Relaxed structures from a DFT study of an adlayer of SiCl on Ru(0001)

They can include metastable forms and reference structures, such as a clean host or a free molecule. Learned potentials proposed many of the starting structures, and made any amorphous part.

A slab (ClRu64Si), relaxed in rev-vdW-DF2 with the first 32 atoms held:
66
Lattice="10.8425 0 0 -5.4212 9.3898 0 0 0 25" pbc="T T F"
Ru 0 1.565 6
Ru 2.711 1.565 6
Ru 5.421 1.565 6
Ru 8.132 1.565 6
Ru -1.355 3.912 6
Ru 1.355 3.912 6
Ru 4.066 3.912 6
Ru 6.777 3.912 6
Ru -2.711 6.26 6
Ru 0 6.26 6
Ru 2.711 6.26 6
Ru 5.421 6.26 6
Ru -4.066 8.607 6
Ru -1.355 8.607 6
Ru 1.355 8.607 6
Ru 4.066 8.607 6
Ru 1.355 0.783 8.138
Ru 4.066 0.783 8.138
Ru 6.777 0.783 8.138
Ru 9.487 0.783 8.138
Ru 0 3.13 8.138
Ru 2.711 3.13 8.138
Ru 5.421 3.13 8.138
Ru 8.132 3.13 8.138
Ru -1.355 5.477 8.138
Ru 1.355 5.477 8.138
Ru 4.066 5.477 8.138
Ru 6.777 5.477 8.138
Ru -2.711 7.825 8.138
Ru 0 7.825 8.138
Ru 2.711 7.825 8.138
Ru 5.421 7.825 8.138
Ru -0.003 1.567 10.278
Ru 2.715 1.56 10.258
Ru 5.431 1.56 10.26
Ru 8.147 1.565 10.277
Ru -1.347 3.9 10.277
Ru 1.362 3.906 10.269
Ru 4.072 3.907 10.269
Ru 6.784 3.908 10.267
Ru -2.701 6.254 10.259
Ru 0 6.252 10.261
Ru 2.715 6.257 10.267
Ru 5.429 6.257 10.269
Ru -4.059 8.607 10.258
Ru -1.349 8.604 10.278
Ru 1.362 8.611 10.261
Ru 4.075 8.605 10.269
Ru 1.345 0.788 12.333
Ru 6.797 0.79 12.333
Ru 9.49 0.77 12.335
Ru 0.012 3.134 12.335
Ru 2.714 3.123 12.333
Ru 5.424 3.127 12.332
Ru 8.13 3.131 12.333
Ru -1.352 5.456 12.333
Ru 1.355 5.48 12.331
Ru 4.067 5.477 12.327
Ru 6.78 5.477 12.332
Ru 2.708 7.823 12.331
Ru 5.429 7.825 12.333
Ru 4.069 0.868 12.379
Ru -2.783 7.779 12.378
Ru 0.079 7.779 12.376
Si -1.353 8.605 14.073
Cl -1.345 8.602 16.131

A slab (ClRu64Si), relaxed in rev-vdW-DF2 with the first 32 atoms held:
66
Lattice="10.8425 0 0 -5.4212 9.3898 0 0 0 25" pbc="T T F"
Ru 0 1.565 6
Ru 2.711 1.565 6
Ru 5.421 1.565 6
Ru 8.132 1.565 6
Ru -1.355 3.912 6
Ru 1.355 3.912 6
Ru 4.066 3.912 6
Ru 6.777 3.912 6
Ru -2.711 6.26 6
Ru 0 6.26 6
Ru 2.711 6.26 6
Ru 5.421 6.26 6
Ru -4.066 8.607 6
Ru -1.355 8.607 6
Ru 1.355 8.607 6
Ru 4.066 8.607 6
Ru 1.355 0.783 8.138
Ru 4.066 0.783 8.138
Ru 6.777 0.783 8.138
Ru 9.487 0.783 8.138
Ru 0 3.13 8.138
Ru 2.711 3.13 8.138
Ru 5.421 3.13 8.138
Ru 8.132 3.13 8.138
Ru -1.355 5.477 8.138
Ru 1.355 5.477 8.138
Ru 4.066 5.477 8.138
Ru 6.777 5.477 8.138
Ru -2.711 7.825 8.138
Ru 0 7.825 8.138
Ru 2.711 7.825 8.138
Ru 5.421 7.825 8.138
Ru -1.359 3.915 10.239
Ru 4.08 3.915 10.242
Ru -4.061 8.593 10.242
Ru 0.007 1.561 10.267
Ru 2.713 1.563 10.266
Ru 5.429 1.564 10.271
Ru 8.137 1.563 10.272
Ru 1.362 3.908 10.267
Ru 6.784 3.908 10.275
Ru -2.704 6.256 10.275
Ru 0.005 6.256 10.272
Ru 2.718 6.255 10.271
Ru 5.428 6.256 10.273
Ru -1.35 8.601 10.271
Ru 1.361 8.604 10.269
Ru 4.074 8.603 10.271
Ru 4.078 0.775 12.336
Ru 6.777 0.784 12.332
Ru 9.479 0.776 12.339
Ru 5.424 3.122 12.328
Ru 8.132 3.122 12.329
Ru -1.348 5.481 12.329
Ru 1.357 5.488 12.339
Ru 4.067 5.482 12.33
Ru 6.779 5.476 12.332
Ru -2.703 7.826 12.328
Ru -0.001 7.824 12.332
Ru 2.712 7.824 12.33
Ru 5.418 7.821 12.33
Ru 1.362 0.738 12.378
Ru 2.753 3.147 12.378
Ru -0.037 3.151 12.374
Si 1.352 2.349 14.123
Cl 1.352 2.349 16.177

A slab (Cl4Ru64Si4), relaxed in rev-vdW-DF2 with the first 32 atoms held:
72
Lattice="10.8425 0 0 -5.4212 9.3898 0 0 0 25" pbc="T T F"
Ru 0 1.565 6
Ru 2.711 1.565 6
Ru 5.421 1.565 6
Ru 8.132 1.565 6
Ru -1.355 3.912 6
Ru 1.355 3.912 6
Ru 4.066 3.912 6
Ru 6.777 3.912 6
Ru -2.711 6.26 6
Ru 0 6.26 6
Ru 2.711 6.26 6
Ru 5.421 6.26 6
Ru -4.066 8.607 6
Ru -1.355 8.607 6
Ru 1.355 8.607 6
Ru 4.066 8.607 6
Ru 1.355 0.783 8.138
Ru 4.066 0.783 8.138
Ru 6.777 0.783 8.138
Ru 9.487 0.783 8.138
Ru 0 3.13 8.138
Ru 2.711 3.13 8.138
Ru 5.421 3.13 8.138
Ru 8.132 3.13 8.138
Ru -1.355 5.477 8.138
Ru 1.355 5.477 8.138
Ru 4.066 5.477 8.138
Ru 6.777 5.477 8.138
Ru -2.711 7.825 8.138
Ru 0 7.825 8.138
Ru 2.711 7.825 8.138
Ru 5.421 7.825 8.138
Ru 2.715 1.563 10.238
Ru 8.147 1.556 10.249
Ru 0.016 6.251 10.249
Ru 5.425 6.258 10.238
Ru 0.007 1.565 10.262
Ru 5.431 1.566 10.258
Ru -1.343 3.905 10.275
Ru 1.359 3.906 10.262
Ru 4.072 3.909 10.271
Ru 6.781 3.903 10.258
Ru -2.701 6.261 10.258
Ru 2.718 6.26 10.262
Ru -4.06 8.604 10.271
Ru -1.351 8.598 10.258
Ru 1.368 8.6 10.275
Ru 4.069 8.601 10.262
Ru 1.36 0.774 12.319
Ru 4.043 0.796 12.34
Ru 0.054 3.099 12.333
Ru 2.721 3.131 12.319
Ru 5.393 3.146 12.337
Ru 4.07 5.468 12.319
Ru 6.753 5.491 12.34
Ru -2.739 7.841 12.337
Ru 2.765 7.794 12.333
Ru 5.431 7.826 12.319
Ru 9.586 0.725 12.359
Ru 6.765 0.772 12.442
Ru 8.135 3.145 12.442
Ru 1.454 5.42 12.358
Ru -1.367 5.467 12.442
Ru 0.004 7.84 12.442
Si 8.254 1.495 14.123
Si 0.122 6.19 14.123
Si 5.311 0.063 14.167
Si 8.022 4.759 14.167
Cl 5.095 0.189 16.2
Cl 8.49 1.359 16.158
Cl 7.806 4.883 16.2
Cl 0.36 6.053 16.158

A slab (Cl4Ru64Si4), relaxed in rev-vdW-DF2 with the first 32 atoms held:
72
Lattice="10.8425 0 0 -5.4212 9.3898 0 0 0 25" pbc="T T F"
Ru 0 1.565 6
Ru 2.711 1.565 6
Ru 5.421 1.565 6
Ru 8.132 1.565 6
Ru -1.355 3.912 6
Ru 1.355 3.912 6
Ru 4.066 3.912 6
Ru 6.777 3.912 6
Ru -2.711 6.26 6
Ru 0 6.26 6
Ru 2.711 6.26 6
Ru 5.421 6.26 6
Ru -4.066 8.607 6
Ru -1.355 8.607 6
Ru 1.355 8.607 6
Ru 4.066 8.607 6
Ru 1.355 0.783 8.138
Ru 4.066 0.783 8.138
Ru 6.777 0.783 8.138
Ru 9.487 0.783 8.138
Ru 0 3.13 8.138
Ru 2.711 3.13 8.138
Ru 5.421 3.13 8.138
Ru 8.132 3.13 8.138
Ru -1.355 5.477 8.138
Ru 1.355 5.477 8.138
Ru 4.066 5.477 8.138
Ru 6.777 5.477 8.138
Ru -2.711 7.825 8.138
Ru 0 7.825 8.138
Ru 2.711 7.825 8.138
Ru 5.421 7.825 8.138
Ru -0.001 1.554 10.242
Ru 1.365 3.919 10.242
Ru 4.08 3.903 10.216
Ru -4.051 8.6 10.216
Ru 2.717 1.561 10.253
Ru 5.44 1.554 10.264
Ru 8.134 1.557 10.278
Ru -1.348 3.908 10.257
Ru 6.775 3.929 10.286
Ru -2.726 6.253 10.286
Ru 0.008 6.262 10.278
Ru 2.72 6.27 10.277
Ru 5.436 6.251 10.283
Ru -1.336 8.597 10.264
Ru 1.361 8.604 10.291
Ru 4.062 8.594 10.277
Ru 1.358 0.78 12.31
Ru 4.06 0.786 12.318
Ru 6.775 0.762 12.34
Ru 9.5 0.767 12.324
Ru 0.093 3.076 12.327
Ru 2.714 3.128 12.309
Ru 1.375 5.474 12.324
Ru 0.017 7.836 12.34
Ru 5.348 3.078 12.351
Ru 8.147 3.078 12.448
Ru 3.98 5.416 12.352
Ru -1.302 5.491 12.448
Ru 2.708 7.827 12.351
Ru -2.702 7.914 12.351
Ru 5.431 7.93 12.352
Ru 6.729 5.505 12.71
Si -1.15 3.794 14.13
Si 5.023 6.49 14.137
Si 6.668 3.618 14.188
Si -2.51 6.501 14.188
Cl -0.826 3.608 16.149
Cl 6.456 3.363 16.213
Cl 4.743 6.652 16.162
Cl -2.396 6.813 16.213

A slab (Cl4Ru64Si4), relaxed in rev-vdW-DF2 with the first 32 atoms held:
72
Lattice="10.8425 0 0 -5.4212 9.3898 0 0 0 25" pbc="T T F"
Ru 0 1.565 6
Ru 2.711 1.565 6
Ru 5.421 1.565 6
Ru 8.132 1.565 6
Ru -1.355 3.912 6
Ru 1.355 3.912 6
Ru 4.066 3.912 6
Ru 6.777 3.912 6
Ru -2.711 6.26 6
Ru 0 6.26 6
Ru 2.711 6.26 6
Ru 5.421 6.26 6
Ru -4.066 8.607 6
Ru -1.355 8.607 6
Ru 1.355 8.607 6
Ru 4.066 8.607 6
Ru 1.355 0.783 8.138
Ru 4.066 0.783 8.138
Ru 6.777 0.783 8.138
Ru 9.487 0.783 8.138
Ru 0 3.13 8.138
Ru 2.711 3.13 8.138
Ru 5.421 3.13 8.138
Ru 8.132 3.13 8.138
Ru -1.355 5.477 8.138
Ru 1.355 5.477 8.138
Ru 4.066 5.477 8.138
Ru 6.777 5.477 8.138
Ru -2.711 7.825 8.138
Ru 0 7.825 8.138
Ru 2.711 7.825 8.138
Ru 5.421 7.825 8.138
Ru 2.715 1.574 10.215
Ru 6.774 3.901 10.249
Ru 0.005 6.245 10.242
Ru 0.001 1.568 10.266
Ru 5.429 1.561 10.274
Ru 8.14 1.569 10.253
Ru -1.345 3.905 10.26
Ru 1.371 3.909 10.277
Ru 4.071 3.903 10.272
Ru 5.423 6.249 10.258
Ru -2.701 6.266 10.254
Ru 2.711 6.263 10.257
Ru -4.056 8.602 10.263
Ru -1.344 8.607 10.272
Ru 1.365 8.602 10.271
Ru 4.065 8.598 10.273
Ru 1.388 0.8 12.335
Ru 2.715 3.132 12.326
Ru 5.413 3.144 12.339
Ru 0.017 3.16 12.334
Ru -1.369 5.473 12.322
Ru 1.363 5.482 12.325
Ru -2.682 7.81 12.344
Ru 2.689 7.778 12.338
Ru 4.025 0.802 12.352
Ru 9.514 0.779 12.446
Ru 8.137 3.218 12.36
Ru 3.983 5.43 12.369
Ru 6.851 5.441 12.356
Ru 0.009 7.768 12.368
Ru 6.739 0.765 12.456
Ru 5.433 7.833 12.452
Si 8.121 1.668 14.13
Si 5.419 6.137 14.101
Si -0.128 9.321 14.144
Si 0.131 0.054 14.17
Cl 5.438 5.932 16.144
Cl 0.344 0.14 16.204
Cl 8.088 1.932 16.165
Cl -0.296 9.254 16.186

A slab (Cl4Ru64Si4), relaxed in rev-vdW-DF2 with the first 32 atoms held:
72
Lattice="10.8425 0 0 -5.4212 9.3898 0 0 0 25" pbc="T T F"
Ru 0 1.565 6
Ru 2.711 1.565 6
Ru 5.421 1.565 6
Ru 8.132 1.565 6
Ru -1.355 3.912 6
Ru 1.355 3.912 6
Ru 4.066 3.912 6
Ru 6.777 3.912 6
Ru -2.711 6.26 6
Ru 0 6.26 6
Ru 2.711 6.26 6
Ru 5.421 6.26 6
Ru -4.066 8.607 6
Ru -1.355 8.607 6
Ru 1.355 8.607 6
Ru 4.066 8.607 6
Ru 1.355 0.783 8.138
Ru 4.066 0.783 8.138
Ru 6.777 0.783 8.138
Ru 9.487 0.783 8.138
Ru 0 3.13 8.138
Ru 2.711 3.13 8.138
Ru 5.421 3.13 8.138
Ru 8.132 3.13 8.138
Ru -1.355 5.477 8.138
Ru 1.355 5.477 8.138
Ru 4.066 5.477 8.138
Ru 6.777 5.477 8.138
Ru -2.711 7.825 8.138
Ru 0 7.825 8.138
Ru 2.711 7.825 8.138
Ru 5.421 7.825 8.138
Ru 2.714 1.567 10.249
Ru -1.34 3.907 10.242
Ru -2.701 6.263 10.25
Ru 2.722 6.263 10.241
Ru 0.003 1.552 10.29
Ru 5.422 1.57 10.269
Ru 8.142 1.566 10.26
Ru 1.357 3.907 10.271
Ru 4.063 3.9 10.281
Ru 6.776 3.901 10.254
Ru 0.007 6.248 10.256
Ru 5.42 6.249 10.258
Ru -4.059 8.622 10.258
Ru -1.347 8.6 10.264
Ru 1.366 8.603 10.252
Ru 4.069 8.597 10.28
Ru 1.383 0.781 12.327
Ru 0.017 3.129 12.334
Ru 2.712 3.13 12.324
Ru 5.414 3.165 12.336
Ru 8.137 3.215 12.345
Ru 4.069 5.456 12.329
Ru 6.786 5.471 12.322
Ru -2.736 7.815 12.327
Ru 4.029 0.788 12.355
Ru 6.752 0.792 12.445
Ru -1.427 5.437 12.361
Ru 1.435 5.436 12.363
Ru 2.695 7.769 12.375
Ru 5.51 7.775 12.352
Ru 9.531 0.789 12.466
Ru 0.002 7.828 12.455
Si 8.143 1.732 14.138
Si 0.008 6.129 14.102
Si 4.154 8.439 14.116
Si 5.328 0.044 14.177
Cl 0.003 5.928 16.145
Cl 5.16 0.128 16.215
Cl 8.161 2.08 16.161
Cl 4.154 8.192 16.158

A slab (Cl6Ru64Si6), relaxed in rev-vdW-DF2 with the first 32 atoms held:
76
Lattice="10.8425 0 0 -5.4212 9.3898 0 0 0 25" pbc="T T F"
Ru 0 1.565 6
Ru 2.711 1.565 6
Ru 5.421 1.565 6
Ru 8.132 1.565 6
Ru -1.355 3.912 6
Ru 1.355 3.912 6
Ru 4.066 3.912 6
Ru 6.777 3.912 6
Ru -2.711 6.26 6
Ru 0 6.26 6
Ru 2.711 6.26 6
Ru 5.421 6.26 6
Ru -4.066 8.607 6
Ru -1.355 8.607 6
Ru 1.355 8.607 6
Ru 4.066 8.607 6
Ru 1.355 0.783 8.138
Ru 4.066 0.783 8.138
Ru 6.777 0.783 8.138
Ru 9.487 0.783 8.138
Ru 0 3.13 8.138
Ru 2.711 3.13 8.138
Ru 5.421 3.13 8.138
Ru 8.132 3.13 8.138
Ru -1.355 5.477 8.138
Ru 1.355 5.477 8.138
Ru 4.066 5.477 8.138
Ru 6.777 5.477 8.138
Ru -2.711 7.825 8.138
Ru 0 7.825 8.138
Ru 2.711 7.825 8.138
Ru 5.421 7.825 8.138
Ru 2.716 1.569 10.206
Ru 5.42 6.25 10.241
Ru 0.009 6.25 10.241
Ru 2.718 6.276 10.24
Ru 0 1.566 10.263
Ru 5.434 1.566 10.262
Ru 8.136 1.563 10.255
Ru -1.344 3.902 10.275
Ru 1.351 3.901 10.255
Ru 4.084 3.9 10.254
Ru 6.775 3.9 10.279
Ru -2.704 6.268 10.268
Ru -4.05 8.599 10.253
Ru -1.358 8.598 10.255
Ru 1.371 8.602 10.28
Ru 4.062 8.601 10.282
Ru 1.396 0.8 12.319
Ru 4.03 0.795 12.316
Ru 0.052 3.125 12.339
Ru 2.711 3.134 12.302
Ru 5.375 3.12 12.341
Ru 1.432 5.428 12.333
Ru 3.986 5.419 12.34
Ru 2.714 7.775 12.337
Ru -2.707 7.852 12.339
Ru 6.74 0.769 12.444
Ru 9.528 0.768 12.436
Ru 8.133 3.143 12.441
Ru -1.359 5.47 12.436
Ru 6.782 5.47 12.428
Ru -0.001 7.839 12.434
Ru 5.431 7.843 12.431
Si 0.147 6.207 14.121
Si 5.279 6.215 14.116
Si 5.257 0.05 14.158
Si 0.175 0.054 14.157
Si 8.139 1.522 14.163
Si -2.712 4.722 14.199
Cl 0.513 6.1 16.138
Cl 4.91 6.107 16.134
Cl 0.516 0.137 16.176
Cl 4.908 0.137 16.175
Cl 8.136 1.418 16.215
Cl -2.713 4.829 16.244

A slab (Cl6Ru64Si6), relaxed in rev-vdW-DF2 with the first 32 atoms held:
76
Lattice="10.8425 0 0 -5.4212 9.3898 0 0 0 25" pbc="T T F"
Ru 0 1.565 6
Ru 2.711 1.565 6
Ru 5.421 1.565 6
Ru 8.132 1.565 6
Ru -1.355 3.912 6
Ru 1.355 3.912 6
Ru 4.066 3.912 6
Ru 6.777 3.912 6
Ru -2.711 6.26 6
Ru 0 6.26 6
Ru 2.711 6.26 6
Ru 5.421 6.26 6
Ru -4.066 8.607 6
Ru -1.355 8.607 6
Ru 1.355 8.607 6
Ru 4.066 8.607 6
Ru 1.355 0.783 8.138
Ru 4.066 0.783 8.138
Ru 6.777 0.783 8.138
Ru 9.487 0.783 8.138
Ru 0 3.13 8.138
Ru 2.711 3.13 8.138
Ru 5.421 3.13 8.138
Ru 8.132 3.13 8.138
Ru -1.355 5.477 8.138
Ru 1.355 5.477 8.138
Ru 4.066 5.477 8.138
Ru 6.777 5.477 8.138
Ru -2.711 7.825 8.138
Ru 0 7.825 8.138
Ru 2.711 7.825 8.138
Ru 5.421 7.825 8.138
Ru -0.019 1.545 10.202
Ru 2.74 1.548 10.2
Ru -1.359 3.914 10.25
Ru 1.363 3.939 10.202
Ru 4.079 3.913 10.244
Ru -4.06 8.596 10.244
Ru 5.436 1.558 10.283
Ru 8.127 1.558 10.28
Ru 6.782 3.931 10.3
Ru -2.724 6.246 10.3
Ru 5.445 6.246 10.295
Ru 0.004 6.268 10.279
Ru 2.719 6.266 10.281
Ru -1.342 8.598 10.283
Ru 1.363 8.603 10.29
Ru 4.065 8.597 10.281
Ru 6.778 0.748 12.339
Ru 4.068 0.781 12.323
Ru 9.489 0.778 12.318
Ru 1.358 0.862 12.269
Ru 0.074 3.087 12.272
Ru 2.643 3.088 12.269
Ru 1.36 5.478 12.319
Ru 0.03 7.841 12.339
Ru 2.689 7.837 12.342
Ru 5.383 3.065 12.444
Ru 8.17 3.06 12.444
Ru -1.276 5.48 12.443
Ru 3.996 5.469 12.444
Ru -2.673 7.89 12.444
Ru 5.394 7.89 12.444
Ru 6.777 5.477 12.689
Si -1.086 3.76 14.121
Si 3.788 3.754 14.126
Si -4.062 8.926 14.126
Si 6.778 3.606 14.225
Si -2.443 6.412 14.225
Si 5.154 6.414 14.223
Cl 1.35 0.082 16.102
Cl -0.613 3.483 16.097
Cl 3.318 3.482 16.103
Cl 6.774 3.351 16.264
Cl -2.228 6.544 16.265
Cl 4.931 6.543 16.262

A slab (Cl6Ru64Si6), relaxed in rev-vdW-DF2 with the first 32 atoms held:
76
Lattice="10.8425 0 0 -5.4212 9.3898 0 0 0 25" pbc="T T F"
Ru 0 1.565 6
Ru 2.711 1.565 6
Ru 5.421 1.565 6
Ru 8.132 1.565 6
Ru -1.355 3.912 6
Ru 1.355 3.912 6
Ru 4.066 3.912 6
Ru 6.777 3.912 6
Ru -2.711 6.26 6
Ru 0 6.26 6
Ru 2.711 6.26 6
Ru 5.421 6.26 6
Ru -4.066 8.607 6
Ru -1.355 8.607 6
Ru 1.355 8.607 6
Ru 4.066 8.607 6
Ru 1.355 0.783 8.138
Ru 4.066 0.783 8.138
Ru 6.777 0.783 8.138
Ru 9.487 0.783 8.138
Ru 0 3.13 8.138
Ru 2.711 3.13 8.138
Ru 5.421 3.13 8.138
Ru 8.132 3.13 8.138
Ru -1.355 5.477 8.138
Ru 1.355 5.477 8.138
Ru 4.066 5.477 8.138
Ru 6.777 5.477 8.138
Ru -2.711 7.825 8.138
Ru 0 7.825 8.138
Ru 2.711 7.825 8.138
Ru 5.421 7.825 8.138
Ru -0.004 1.566 10.236
Ru 2.721 1.56 10.225
Ru 0.008 6.251 10.246
Ru 2.713 6.271 10.238
Ru 5.425 6.253 10.246
Ru -1.357 8.6 10.247
Ru 5.435 1.563 10.273
Ru 8.145 1.56 10.256
Ru -1.344 3.909 10.275
Ru 1.354 3.905 10.255
Ru 4.085 3.897 10.251
Ru 6.777 3.896 10.279
Ru -2.707 6.267 10.253
Ru -4.045 8.603 10.266
Ru 1.367 8.598 10.283
Ru 4.069 8.6 10.265
Ru 4.057 0.808 12.344
Ru 9.559 0.752 12.348
Ru 1.357 0.862 12.333
Ru 0.046 3.105 12.327
Ru 2.717 3.129 12.31
Ru 5.374 3.121 12.338
Ru 1.438 5.427 12.341
Ru 3.991 5.422 12.328
Ru 2.743 7.794 12.334
Ru 6.771 0.769 12.435
Ru 8.15 3.134 12.44
Ru -1.359 5.473 12.445
Ru 6.776 5.458 12.428
Ru -2.683 7.825 12.387
Ru 0.003 7.839 12.442
Ru 5.401 7.841 12.441
Si 8.239 1.48 14.131
Si 0.141 6.203 14.125
Si 5.235 6.192 14.126
Si -4.011 8.771 14.117
Si 5.339 0.064 14.168
Si 8.119 4.712 14.201
Cl 4.843 6.042 16.135
Cl 0.471 6.087 16.146
Cl 5.158 0.194 16.203
Cl 8.543 1.266 16.15
Cl 8.091 4.749 16.248
Cl -3.938 8.936 16.165

A slab (Cl6Ru64Si6), relaxed in rev-vdW-DF2 with the first 32 atoms held:
76
Lattice="10.8425 0 0 -5.4212 9.3898 0 0 0 25" pbc="T T F"
Ru 0 1.565 6
Ru 2.711 1.565 6
Ru 5.421 1.565 6
Ru 8.132 1.565 6
Ru -1.355 3.912 6
Ru 1.355 3.912 6
Ru 4.066 3.912 6
Ru 6.777 3.912 6
Ru -2.711 6.26 6
Ru 0 6.26 6
Ru 2.711 6.26 6
Ru 5.421 6.26 6
Ru -4.066 8.607 6
Ru -1.355 8.607 6
Ru 1.355 8.607 6
Ru 4.066 8.607 6
Ru 1.355 0.783 8.138
Ru 4.066 0.783 8.138
Ru 6.777 0.783 8.138
Ru 9.487 0.783 8.138
Ru 0 3.13 8.138
Ru 2.711 3.13 8.138
Ru 5.421 3.13 8.138
Ru 8.132 3.13 8.138
Ru -1.355 5.477 8.138
Ru 1.355 5.477 8.138
Ru 4.066 5.477 8.138
Ru 6.777 5.477 8.138
Ru -2.711 7.825 8.138
Ru 0 7.825 8.138
Ru 2.711 7.825 8.138
Ru 5.421 7.825 8.138
Ru 0.013 1.565 10.235
Ru 5.423 1.561 10.222
Ru 8.14 1.551 10.24
Ru -1.343 3.907 10.235
Ru 6.785 3.911 10.232
Ru 5.425 6.261 10.248
Ru 1.368 8.601 10.205
Ru 2.714 1.553 10.275
Ru 1.356 3.93 10.289
Ru 4.071 3.91 10.26
Ru 2.699 6.246 10.302
Ru -2.707 6.267 10.275
Ru 0.022 6.257 10.276
Ru -4.061 8.601 10.289
Ru -1.361 8.594 10.269
Ru 4.074 8.6 10.258
Ru 6.714 0.749 12.341
Ru 1.344 0.756 12.332
Ru 4.083 0.762 12.322
Ru -0.026 3.083 12.336
Ru 5.472 3.078 12.327
Ru 6.77 5.499 12.345
Ru 5.441 7.839 12.333
Ru -2.721 7.856 12.345
Ru 0.006 7.918 12.335
Ru 9.565 0.75 12.357
Ru 2.718 3.071 12.432
Ru 8.136 3.126 12.433
Ru -1.392 5.475 12.427
Ru 4.131 5.477 12.431
Ru 2.723 7.899 12.357
Ru 1.352 5.502 12.697
Si 8.126 1.431 14.093
Si 4.224 3.762 14.136
Si 1.256 3.617 14.188
Si 8.026 4.708 14.169
Si -0.226 6.518 14.174
Si 2.988 6.496 14.188
Cl 8.099 1.23 16.133
Cl 0.941 3.406 16.208
Cl 4.481 3.492 16.155
Cl 7.85 4.779 16.206
Cl 3.198 6.785 16.208
Cl -0.332 6.942 16.176

A slab (Cl8Ru64Si8), relaxed in rev-vdW-DF2 with the first 32 atoms held:
80
Lattice="10.8425 0 0 -5.4212 9.3898 0 0 0 25" pbc="T T F"
Ru 0 1.565 6
Ru 2.711 1.565 6
Ru 5.421 1.565 6
Ru 8.132 1.565 6
Ru -1.355 3.912 6
Ru 1.355 3.912 6
Ru 4.066 3.912 6
Ru 6.777 3.912 6
Ru -2.711 6.26 6
Ru 0 6.26 6
Ru 2.711 6.26 6
Ru 5.421 6.26 6
Ru -4.066 8.607 6
Ru -1.355 8.607 6
Ru 1.355 8.607 6
Ru 4.066 8.607 6
Ru 1.355 0.783 8.138
Ru 4.066 0.783 8.138
Ru 6.777 0.783 8.138
Ru 9.487 0.783 8.138
Ru 0 3.13 8.138
Ru 2.711 3.13 8.138
Ru 5.421 3.13 8.138
Ru 8.132 3.13 8.138
Ru -1.355 5.477 8.138
Ru 1.355 5.477 8.138
Ru 4.066 5.477 8.138
Ru 6.777 5.477 8.138
Ru -2.711 7.825 8.138
Ru 0 7.825 8.138
Ru 2.711 7.825 8.138
Ru 5.421 7.825 8.138
Ru 0.01 1.559 10.242
Ru 2.714 1.566 10.247
Ru 8.133 1.561 10.246
Ru -1.352 3.914 10.246
Ru 4.067 3.909 10.247
Ru 6.786 3.907 10.241
Ru 0.001 6.256 10.246
Ru 2.72 6.254 10.242
Ru 5.425 6.261 10.247
Ru -4.065 8.604 10.246
Ru -1.346 8.602 10.241
Ru 1.359 8.609 10.246
Ru 5.44 1.554 10.251
Ru 1.374 3.901 10.251
Ru -2.692 6.249 10.251
Ru 4.085 8.596 10.251
Ru 1.367 0.776 12.34
Ru 8.143 3.123 12.338
Ru 4.077 5.471 12.34
Ru 0.011 7.818 12.338
Ru 4.056 0.777 12.422
Ru 6.816 0.76 12.362
Ru 9.487 0.794 12.422
Ru -0.01 3.124 12.423
Ru 2.749 3.107 12.363
Ru 5.421 3.142 12.422
Ru -1.316 5.455 12.361
Ru 1.355 5.489 12.422
Ru 6.766 5.472 12.422
Ru -2.711 7.837 12.422
Ru 2.7 7.819 12.422
Ru 5.46 7.802 12.363
Si 5.499 1.52 14.133
Si 1.43 3.869 14.134
Si -2.633 6.215 14.133
Si 4.141 8.564 14.134
Si 2.651 0.034 14.166
Si 9.424 2.384 14.166
Si 5.362 4.729 14.166
Si 1.293 7.079 14.165
Cl 2.444 0.154 16.199
Cl 5.703 1.403 16.171
Cl 9.21 2.507 16.197
Cl 1.628 3.755 16.174
Cl 5.154 4.849 16.199
Cl -2.429 6.098 16.171
Cl 1.078 7.202 16.197
Cl 4.339 8.45 16.173

A slab (Cl8Ru64Si8), relaxed in rev-vdW-DF2 with the first 32 atoms held:
80
Lattice="10.8425 0 0 -5.4212 9.3898 0 0 0 25" pbc="T T F"
Ru 0 1.565 6
Ru 2.711 1.565 6
Ru 5.421 1.565 6
Ru 8.132 1.565 6
Ru -1.355 3.912 6
Ru 1.355 3.912 6
Ru 4.066 3.912 6
Ru 6.777 3.912 6
Ru -2.711 6.26 6
Ru 0 6.26 6
Ru 2.711 6.26 6
Ru 5.421 6.26 6
Ru -4.066 8.607 6
Ru -1.355 8.607 6
Ru 1.355 8.607 6
Ru 4.066 8.607 6
Ru 1.355 0.783 8.138
Ru 4.066 0.783 8.138
Ru 6.777 0.783 8.138
Ru 9.487 0.783 8.138
Ru 0 3.13 8.138
Ru 2.711 3.13 8.138
Ru 5.421 3.13 8.138
Ru 8.132 3.13 8.138
Ru -1.355 5.477 8.138
Ru 1.355 5.477 8.138
Ru 4.066 5.477 8.138
Ru 6.777 5.477 8.138
Ru -2.711 7.825 8.138
Ru 0 7.825 8.138
Ru 2.711 7.825 8.138
Ru 5.421 7.825 8.138
Ru 1.36 3.91 10.229
Ru 6.781 3.91 10.229
Ru -1.351 8.605 10.229
Ru 4.07 8.605 10.229
Ru 0.023 1.551 10.263
Ru 2.699 1.551 10.266
Ru 5.445 1.551 10.263
Ru 8.12 1.551 10.266
Ru -1.349 3.929 10.266
Ru 4.072 3.929 10.266
Ru -2.687 6.247 10.263
Ru -0.012 6.246 10.266
Ru 2.734 6.247 10.263
Ru 5.41 6.246 10.266
Ru -4.06 8.624 10.266
Ru 1.362 8.624 10.266
Ru 1.359 0.78 12.343
Ru 6.78 0.78 12.343
Ru -1.352 5.475 12.343
Ru 4.069 5.475 12.343
Ru 4.068 0.8 12.405
Ru 9.489 0.8 12.405
Ru -0.014 3.119 12.405
Ru 2.728 3.12 12.398
Ru 5.407 3.119 12.405
Ru 8.149 3.12 12.399
Ru 1.358 5.495 12.405
Ru 6.779 5.495 12.405
Ru -2.725 7.814 12.404
Ru 0.017 7.815 12.399
Ru 2.697 7.815 12.405
Ru 5.439 7.815 12.399
Si 1.359 3.91 14.135
Si 6.779 3.911 14.136
Si -1.353 8.605 14.135
Si 4.069 8.607 14.135
Si -1.353 2.347 14.17
Si 4.068 2.346 14.17
Si -4.065 7.042 14.17
Si 1.357 7.041 14.17
Cl -1.355 2.349 16.209
Cl 4.068 2.345 16.209
Cl 1.359 3.91 16.181
Cl 6.778 3.913 16.181
Cl -4.066 7.043 16.209
Cl 1.357 7.04 16.209
Cl -1.353 8.604 16.18
Cl 4.067 8.608 16.18
